Relaxed structures: P6/mmm BaAg5(11-21) on Pnma TiSi(110)

2 cells of BaAg5(11-21) on 3 of TiSi(110), with [1-213] along [1-10]; the film is strained by +4.6% and −2.2% in the plane and −0.8% along its normal. The learned potential PET-MAD placed the film on the substrate, for up to three pairs of terminations. DFT then relaxed up to 6 Å on each side of the interface, with the rest of the substrate held and the rest of the film rigid, and the same atoms of each slab alone.

The interface (50 Ag, 10 Ba, 48 Si and 48 Ti atoms), relaxed in r2SCAN+rVV10:
156
Lattice="0 7.4433 0 -14.9643 0 0 0 0 38.4" pbc="T T F"
Ti -13.018 5.649 7.204
Ti -8.03 5.649 7.204
Ti -3.042 5.649 7.204
Si -10.524 4.837 7.276
Si -5.536 4.837 7.276
Si -0.548 4.837 7.276
Si -13.182 0.673 7.5
Si -8.194 0.673 7.5
Si -3.206 0.673 7.5
Ti -10.599 7.326 8.154
Ti -5.611 7.326 8.154
Ti -0.623 7.326 8.154
Ti -14.327 2.788 8.581
Ti -9.339 2.788 8.581
Ti -4.351 2.788 8.581
Si -11.782 2.088 8.751
Si -6.794 2.088 8.751
Si -1.806 2.088 8.751
Si -14.282 5.229 9.264
Si -9.294 5.229 9.264
Si -4.306 5.229 9.264
Ti -11.848 4.489 9.638
Ti -6.86 4.489 9.638
Ti -1.872 4.489 9.638
Ti -13.114 7.371 10.083
Ti -8.126 7.371 10.083
Ti -3.138 7.371 10.083
Si -10.722 6.614 10.546
Si -5.734 6.614 10.546
Si -0.746 6.614 10.546
Si -13.161 2.362 10.779
Si -8.173 2.362 10.779
Si -3.185 2.362 10.779
Ti -10.61 1.622 11.184
Ti -5.622 1.622 11.184
Ti -0.634 1.622 11.184
Ti -14.329 4.475 11.69
Ti -9.341 4.475 11.69
Ti -4.353 4.475 11.69
Si -11.75 3.738 12.087
Si -6.762 3.738 12.087
Si -1.774 3.738 12.087
Si -14.242 6.939 12.357
Si -9.254 6.939 12.357
Si -4.266 6.939 12.357
Ti -11.831 6.191 12.774
Ti -6.843 6.191 12.774
Ti -1.855 6.191 12.774
Ti -13.11 1.627 13.244
Ti -8.121 1.627 13.244
Ti -3.133 1.627 13.244
Si -5.699 0.88 13.649
Si -10.692 0.877 13.663
Si -0.722 0.864 13.673
Si -8.206 4.102 13.938
Si -13.193 4.088 13.964
Si -3.206 4.087 13.961
Ti -5.622 3.36 14.326
Ti -0.645 3.333 14.364
Ti -10.618 3.352 14.354
Ti -4.361 6.216 14.837
Ti -14.334 6.213 14.854
Ti -9.35 6.221 14.854
Si -6.807 5.498 15.236
Si -11.787 5.485 15.252
Si -1.798 5.465 15.264
Si -14.229 1.238 15.502
Si -9.249 1.242 15.522
Si -4.236 1.232 15.494
Ti -6.828 0.5 15.926
Ti -1.835 0.447 16.028
Ti -11.825 0.498 15.957
Ti -8.071 3.382 16.37
Ti -3.101 3.358 16.449
Ti -13.084 3.364 16.452
Si -5.627 2.645 16.733
Si -0.677 2.593 16.814
Si -10.658 2.653 16.788
Si -3.178 5.806 17.227
Si -13.173 5.784 17.255
Si -8.166 5.786 17.283
Ti -5.599 5.088 17.387
Ti -0.634 5.026 17.469
Ti -10.62 5.124 17.453
Ti -14.331 0.514 17.905
Ti -4.34 0.576 17.937
Ti -9.325 0.598 17.996
Si -11.745 7.23 18.468
Si -6.705 7.209 18.456
Ti -6.954 2.212 18.721
Si -9.293 3.246 18.654
Si -1.686 7.037 18.697
Si -14.341 2.943 18.781
Si -4.469 3.044 18.838
Ti -1.983 2.067 18.874
Ti -11.762 2.253 18.959
Ag -2.746 4.788 19.802
Ag -10.219 4.823 20.417
Ba -13.634 5.463 20.649
Ag -3.434 7.365 20.665
Ag -10.872 0.103 20.822
Ag -13.596 1.369 20.796
Ag -8.704 2.202 20.85
Ba -6.538 5.081 20.818
Ag -5.924 1.186 20.88
Ag -0.8 3.038 20.994
Ag -3.549 2.624 21.642
Ag -11.23 2.664 22.023
Ag -3.779 5.203 22.747
Ag -11.136 5.33 23.022
Ba -1.262 0.271 23.114
Ag -4.826 0.245 23.197
Ag -12.477 0.298 23.168
Ag -6.124 2.74 23.168
Ag -13.776 2.823 23.153
Ag -8.783 3.848 23.188
Ba -8.623 0.218 23.285
Ag -1.371 4.038 23.332
Ag -13.704 5.345 24.361
Ag -6.193 5.298 24.382
Ag -13.796 0.454 25.597
Ag -6.314 0.454 25.597
Ba -11.302 2.935 25.597
Ag -7.561 2.935 25.597
Ba -3.819 2.935 25.597
Ag -0.078 2.935 25.597
Ag -8.807 5.416 25.597
Ag -1.325 5.416 25.597
Ag -11.302 6.656 25.597
Ag -3.819 6.656 25.597
Ag -8.885 0.529 26.828
Ag -1.403 0.529 26.828
Ag -11.445 0.667 28.011
Ag -3.963 0.667 28.011
Ag -13.991 1.878 27.999
Ag -6.508 1.878 27.999
Ag -9.015 3.086 28.01
Ag -1.533 3.086 28.01
Ba -13.96 5.583 27.992
Ag -10.236 5.614 28.003
Ba -6.477 5.583 27.992
Ag -2.754 5.614 28.003
Ag -11.543 3.18 29.275
Ag -4.06 3.18 29.275
Ag -12.991 0.752 30.362
Ag -5.509 0.752 30.362
Ag -14.12 3.294 30.424
Ag -6.638 3.294 30.424
Ag -9.096 4.629 30.363
Ag -1.614 4.629 30.363
Ag -11.657 5.746 30.429
Ag -4.175 5.746 30.429
Ba -9.226 0.872 30.652
Ba -1.744 0.872 30.652
Ag -14.295 5.922 31.253
Ag -6.813 5.922 31.253

The strained slab of P6/mmm BaAg5(11-21) alone (50 Ag and 10 Ba atoms), relaxed in r2SCAN+rVV10:
60
Lattice="0 7.4433 0 -14.9643 0 0 0 0 24" pbc="T T F"
Ba -13.528 5.053 6.639
Ba -6.043 5.054 6.64
Ag -10.942 0.073 6.81
Ag -3.455 0.075 6.81
Ag -8.528 2.468 6.8
Ag -1.051 2.464 6.797
Ag -13.489 1.337 6.915
Ag -6.004 1.335 6.914
Ag -9.781 5.011 6.897
Ag -2.298 5.01 6.897
Ag -11.086 2.629 8.008
Ag -3.605 2.629 8.011
Ag -12.434 0.23 9.241
Ba -8.684 0.236 9.201
Ag -4.951 0.229 9.241
Ba -1.2 0.237 9.202
Ag -6.15 2.789 9.25
Ag -8.681 3.968 9.239
Ag -1.198 3.966 9.239
Ag -11.239 5.163 9.245
Ag -3.754 5.164 9.246
Ag -13.629 2.791 9.25
Ag -13.796 5.337 10.402
Ag -6.312 5.336 10.401
Ag -13.846 0.422 11.666
Ag -6.364 0.422 11.666
Ba -11.352 2.903 11.666
Ag -7.611 2.903 11.666
Ba -3.87 2.903 11.666
Ag -0.129 2.903 11.666
Ag -8.858 5.384 11.666
Ag -1.375 5.384 11.666
Ag -11.352 6.624 11.666
Ag -3.87 6.624 11.666
Ag -8.935 0.497 12.897
Ag -1.453 0.497 12.897
Ag -11.496 0.635 14.08
Ag -4.013 0.635 14.08
Ag -14.041 1.846 14.068
Ag -6.559 1.846 14.068
Ag -9.066 3.054 14.078
Ag -1.583 3.054 14.078
Ba -14.01 5.551 14.061
Ag -10.286 5.581 14.072
Ba -6.527 5.551 14.061
Ag -2.804 5.581 14.072
Ag -11.593 3.148 15.343
Ag -4.111 3.148 15.343
Ag -13.041 0.72 16.43
Ag -5.559 0.72 16.43
Ag -9.146 4.597 16.432
Ag -1.664 4.597 16.432
Ag -14.17 3.262 16.493
Ag -6.688 3.262 16.493
Ag -11.707 5.714 16.498
Ag -4.225 5.714 16.498
Ba -9.276 0.84 16.72
Ba -1.794 0.84 16.72
Ag -14.345 5.89 17.322
Ag -6.863 5.89 17.322

The interface (50 Ag, 10 Ba, 48 Si and 48 Ti atoms), relaxed in r2SCAN+rVV10:
156
Lattice="0 7.4433 0 -14.9643 0 0 0 0 38.4" pbc="T T F"
Si -13.129 0.611 6.974
Si -8.141 0.611 6.974
Si -3.152 0.611 6.974
Ti -10.615 0.014 7.591
Ti -5.627 0.014 7.591
Ti -0.639 0.014 7.591
Ti -14.362 2.746 8.092
Ti -9.374 2.746 8.092
Ti -4.386 2.746 8.092
Si -11.831 2.145 8.175
Si -6.843 2.145 8.175
Si -1.855 2.145 8.175
Si -14.331 5.261 8.445
Si -9.343 5.261 8.445
Si -4.355 5.261 8.445
Ti -11.873 4.509 9.103
Ti -6.884 4.509 9.103
Ti -1.896 4.509 9.103
Ti -13.111 7.362 9.502
Ti -8.123 7.362 9.502
Ti -3.135 7.362 9.502
Si -10.696 6.593 9.921
Si -5.708 6.593 9.921
Si -0.72 6.593 9.921
Si -13.149 2.371 10.226
Si -8.161 2.371 10.226
Si -3.172 2.371 10.226
Ti -10.604 1.622 10.6
Ti -5.616 1.622 10.6
Ti -0.628 1.622 10.6
Ti -14.319 4.509 11.041
Ti -9.331 4.509 11.041
Ti -4.343 4.509 11.041
Si -11.732 3.751 11.507
Si -6.744 3.751 11.507
Si -1.756 3.751 11.507
Si -14.239 6.955 11.774
Si -9.251 6.955 11.774
Si -4.263 6.955 11.774
Ti -11.835 6.202 12.194
Ti -6.847 6.202 12.194
Ti -1.859 6.202 12.194
Ti -13.11 1.627 12.646
Ti -8.121 1.627 12.646
Ti -3.133 1.627 12.646
Si -10.698 0.879 13.063
Si -5.71 0.879 13.063
Si -0.722 0.879 13.063
Si -13.192 4.101 13.342
Si -8.204 4.101 13.342
Si -3.216 4.101 13.342
Ti -10.616 3.353 13.759
Ti -5.627 3.353 13.759
Ti -0.639 3.353 13.759
Ti -14.32 6.233 14.23
Ti -9.337 6.235 14.224
Ti -4.345 6.242 14.232
Si -6.756 5.481 14.649
Si -1.776 5.49 14.649
Si -11.745 5.467 14.658
Si -14.231 1.272 14.89
Si -9.244 1.257 14.92
Si -4.252 1.272 14.917
Ti -11.819 0.478 15.409
Ti -6.824 0.51 15.352
Ti -1.839 0.508 15.38
Ti -13.099 3.377 15.846
Ti -8.115 3.404 15.84
Ti -3.121 3.418 15.827
Si -10.651 2.624 16.224
Si -0.704 2.64 16.231
Si -5.684 2.663 16.191
Si -13.159 5.851 16.507
Si -8.2 5.891 16.477
Si -3.193 5.915 16.51
Ti -10.596 5.079 16.931
Ti -5.621 5.144 16.939
Ti -0.613 5.144 16.894
Ti -14.331 0.504 17.257
Ti -9.358 0.509 17.368
Ti -4.348 0.582 17.367
Si -6.818 7.272 17.892
Si -1.791 7.246 17.989
Si -4.34 3.003 18.147
Si -11.809 7.12 18.071
Si -14.333 2.806 18.245
Ti -11.868 2.21 18.35
Ti -6.871 2.34 18.342
Si -9.322 2.87 18.268
Ti -1.946 2.302 18.454
Ti -13.085 4.898 18.821
Ti -8.156 5.055 18.787
Ti -3.172 5.131 18.863
Si -0.714 4.502 19.291
Si -10.678 4.428 19.457
Si -5.645 4.571 19.45
Ag -10.385 0.435 20.338
Ag -2.899 0.227 20.464
Ba -14.378 0.184 20.671
Ag -4.271 2.639 20.701
Ag -11.898 2.696 21.054
Ag -7.095 3.592 21.12
Ba -6.448 7.427 21.067
Ag -14.309 3.921 21.24
Ag -9.307 5.468 21.248
Ag -1.928 5.245 21.34
Ag -1.804 2.485 22.066
Ag -9.355 2.53 22.249
Ag -4.151 1.262 23.307
Ba -11.758 5.005 23.328
Ag -9.159 7.403 23.265
Ag -1.738 7.351 23.283
Ag -11.644 1.211 23.387
Ag -14.195 2.304 23.399
Ba -4.319 4.802 23.358
Ag -6.758 2.324 23.482
Ag -7.923 4.886 23.496
Ag -0.507 4.813 23.585
Ag -14.114 7.276 24.602
Ag -6.609 7.282 24.655
Ag -12.755 2.275 25.828
Ba -9.014 2.275 25.828
Ag -5.272 2.275 25.828
Ba -1.531 2.275 25.828
Ag -14.002 4.756 25.828
Ag -6.519 4.756 25.828
Ag -9.014 5.997 25.828
Ag -1.531 5.997 25.828
Ag -11.508 7.237 25.828
Ag -4.025 7.237 25.828
Ag -11.43 4.681 27.06
Ag -3.948 4.681 27.06
Ag -11.3 2.124 28.241
Ag -3.817 2.124 28.241
Ag -13.806 3.332 28.23
Ag -6.324 3.332 28.23
Ag -8.87 4.543 28.242
Ag -1.387 4.543 28.242
Ag -10.079 7.04 28.234
Ag -2.597 7.04 28.234
Ba -13.838 7.07 28.223
Ba -6.356 7.07 28.223
Ag -8.773 2.03 29.506
Ag -1.29 2.03 29.506
Ag -11.219 0.581 30.594
Ag -3.737 0.581 30.594
Ag -14.806 4.458 30.593
Ag -7.324 4.458 30.593
Ag -13.677 1.916 30.655
Ag -6.195 1.916 30.655
Ag -8.658 6.907 30.66
Ag -1.176 6.907 30.66
Ba -11.089 4.338 30.883
Ba -3.607 4.338 30.883
Ag -13.502 6.731 31.484
Ag -6.02 6.731 31.484

The interface (50 Ag, 10 Ba, 48 Si and 48 Ti atoms), relaxed in r2SCAN+rVV10:
156
Lattice="0 7.4433 0 -14.9643 0 0 0 0 38.4" pbc="T T F"
Ti -13.018 5.649 7.413
Ti -8.03 5.649 7.413
Ti -3.042 5.649 7.413
Si -10.524 4.837 7.485
Si -5.536 4.837 7.485
Si -0.548 4.837 7.485
Si -13.182 0.673 7.709
Si -8.194 0.673 7.709
Si -3.206 0.673 7.709
Ti -10.599 7.326 8.363
Ti -5.611 7.326 8.363
Ti -0.623 7.326 8.363
Ti -14.327 2.788 8.79
Ti -9.339 2.788 8.79
Ti -4.351 2.788 8.79
Si -11.782 2.088 8.96
Si -6.794 2.088 8.96
Si -1.806 2.088 8.96
Si -14.282 5.229 9.473
Si -9.294 5.229 9.473
Si -4.306 5.229 9.473
Ti -11.848 4.489 9.847
Ti -6.86 4.489 9.847
Ti -1.872 4.489 9.847
Ti -13.114 7.371 10.291
Ti -8.126 7.371 10.291
Ti -3.138 7.371 10.291
Si -10.722 6.614 10.754
Si -5.734 6.614 10.754
Si -0.746 6.614 10.754
Si -13.161 2.362 10.988
Si -8.173 2.362 10.988
Si -3.185 2.362 10.988
Ti -10.61 1.622 11.393
Ti -5.622 1.622 11.393
Ti -0.634 1.622 11.393
Ti -14.329 4.475 11.899
Ti -9.341 4.475 11.899
Ti -4.353 4.475 11.899
Si -11.75 3.738 12.296
Si -6.762 3.738 12.296
Si -1.774 3.738 12.296
Si -14.242 6.939 12.566
Si -9.254 6.939 12.566
Si -4.266 6.939 12.566
Ti -11.831 6.191 12.983
Ti -6.843 6.191 12.983
Ti -1.855 6.191 12.983
Ti -13.11 1.627 13.453
Ti -8.121 1.627 13.453
Ti -3.133 1.627 13.453
Si -10.682 0.881 13.858
Si -5.704 0.878 13.872
Si -0.724 0.872 13.871
Si -13.199 4.093 14.154
Si -8.189 4.099 14.168
Si -3.216 4.087 14.182
Ti -10.607 3.356 14.541
Ti -5.633 3.346 14.583
Ti -0.648 3.344 14.563
Ti -9.343 6.22 15.037
Ti -14.335 6.227 15.056
Ti -4.356 6.232 15.054
Si -11.8 5.492 15.426
Si -6.768 5.484 15.485
Si -1.79 5.477 15.467
Si -9.223 1.232 15.716
Si -14.231 1.254 15.7
Si -4.252 1.271 15.711
Ti -11.819 0.503 16.119
Ti -6.816 0.493 16.192
Ti -1.842 0.49 16.207
Ti -13.07 3.374 16.611
Ti -8.077 3.374 16.633
Ti -3.103 3.378 16.689
Si -10.628 2.636 16.951
Si -5.66 2.64 17.048
Si -0.65 2.641 17.005
Si -8.169 5.827 17.408
Si -3.197 5.851 17.373
Ti -10.596 5.082 17.547
Si -13.163 5.784 17.461
Ti -0.622 5.07 17.69
Ti -5.62 5.074 17.77
Ti -4.35 0.548 18.102
Ti -14.288 0.591 18.112
Ti -9.332 0.592 18.185
Si -11.706 7.209 18.618
Si -6.765 7.191 18.781
Si -1.719 7.173 18.788
Si -9.347 3.139 18.935
Ti -11.858 2.267 19.023
Si -14.274 3.088 19.026
Ti -1.778 2.212 19.138
Si -4.373 2.901 19.077
Ti -6.927 2.219 19.182
Ag -2.951 4.927 19.72
Ag -7.752 4.968 20.088
Ag -10.544 5.247 20.271
Ag -0.426 4.715 20.799
Ag -8.685 0.03 21.045
Ag -5.447 3.869 21.143
Ag -10.212 2.374 21.237
Ag -1.436 0.013 21.26
Ag -12.796 3.66 21.256
Ba -4.97 7.275 21.408
Ag -2.97 2.628 21.492
Ba -12.867 7.301 21.49
Ag -7.554 2.436 22.269
Ag -0.214 2.382 22.433
Ag -10.013 1.082 23.638
Ag -5.026 2.43 23.614
Ag -13.909 4.78 23.607
Ba -9.899 4.798 23.562
Ag -6.314 4.873 23.621
Ag -7.526 7.375 23.649
Ag -2.576 1.094 23.7
Ag -12.497 2.392 23.69
Ba -2.473 4.838 23.68
Ag -0.147 7.29 23.74
Ag -12.46 7.22 24.918
Ag -4.986 7.25 24.924
Ba -14.854 2.161 26.075
Ag -11.113 2.161 26.075
Ba -7.372 2.161 26.075
Ag -3.63 2.161 26.075
Ag -12.36 4.642 26.075
Ag -4.877 4.642 26.075
Ag -14.854 5.882 26.075
Ag -7.372 5.882 26.075
Ag -9.866 7.123 26.075
Ag -2.383 7.123 26.075
Ag -9.8 4.579 27.32
Ag -2.317 4.579 27.32
Ag -9.648 2.017 28.467
Ag -2.166 2.017 28.467
Ag -12.161 3.22 28.493
Ag -4.679 3.22 28.493
Ag -14.714 4.421 28.471
Ag -7.232 4.421 28.471
Ba -12.178 6.94 28.499
Ag -8.442 6.921 28.495
Ba -4.696 6.94 28.499
Ag -0.96 6.921 28.495
Ag -14.581 1.886 29.71
Ag -7.099 1.886 29.71
Ag -9.514 0.567 30.838
Ag -2.032 0.567 30.838
Ag -13.255 4.285 30.838
Ag -5.773 4.285 30.838
Ag -12.031 1.709 30.901
Ag -4.549 1.709 30.901
Ag -14.411 6.787 30.898
Ag -6.929 6.787 30.898
Ba -9.531 4.307 31.062
Ba -2.049 4.307 31.062

The strained slab of P6/mmm BaAg5(11-21) alone (50 Ag and 10 Ba atoms), relaxed in r2SCAN+rVV10:
60
Lattice="0 7.4433 0 -14.9643 0 0 0 0 24" pbc="T T F"
Ag -10.325 5.177 6.658
Ag -2.844 5.177 6.657
Ba -12.752 0.143 7.218
Ba -5.27 0.144 7.214
Ag -10.175 2.552 7.506
Ag -2.691 2.552 7.505
Ag -7.679 5.028 7.497
Ag -0.198 5.027 7.497
Ag -9.025 0.018 7.569
Ag -1.544 0.017 7.569
Ag -12.624 3.879 7.568
Ag -5.141 3.877 7.568
Ag -7.578 2.444 8.64
Ag -0.095 2.444 8.642
Ag -9.992 1.15 9.935
Ag -2.511 1.151 9.935
Ag -12.52 2.314 9.891
Ag -5.04 2.311 9.891
Ag -13.764 4.845 9.93
Ag -6.283 4.844 9.93
Ba -9.99 4.861 9.873
Ba -2.51 4.861 9.873
Ag -14.934 7.36 9.889
Ag -7.449 7.361 9.888
Ag -12.401 7.226 11.119
Ag -4.919 7.226 11.12
Ba -14.823 2.193 12.331
Ag -11.082 2.193 12.331
Ba -7.341 2.193 12.331
Ag -3.6 2.193 12.331
Ag -12.329 4.674 12.331
Ag -4.847 4.674 12.331
Ag -14.823 5.914 12.331
Ag -7.341 5.914 12.331
Ag -9.835 7.155 12.331
Ag -2.353 7.155 12.331
Ag -9.769 4.611 13.576
Ag -2.287 4.611 13.576
Ag -9.617 2.049 14.723
Ag -2.135 2.049 14.723
Ag -12.13 3.252 14.748
Ag -4.648 3.252 14.748
Ag -14.683 4.453 14.726
Ag -7.201 4.453 14.726
Ba -12.147 6.973 14.754
Ag -8.411 6.954 14.751
Ba -4.665 6.973 14.754
Ag -0.929 6.954 14.751
Ag -14.55 1.918 15.966
Ag -7.068 1.918 15.966
Ag -9.483 0.599 17.094
Ag -2.001 0.599 17.094
Ag -13.225 4.317 17.094
Ag -5.742 4.317 17.094
Ag -12 1.741 17.157
Ag -4.518 1.741 17.157
Ag -14.38 6.819 17.154
Ag -6.898 6.819 17.154
Ba -9.5 4.339 17.318
Ba -2.018 4.339 17.318
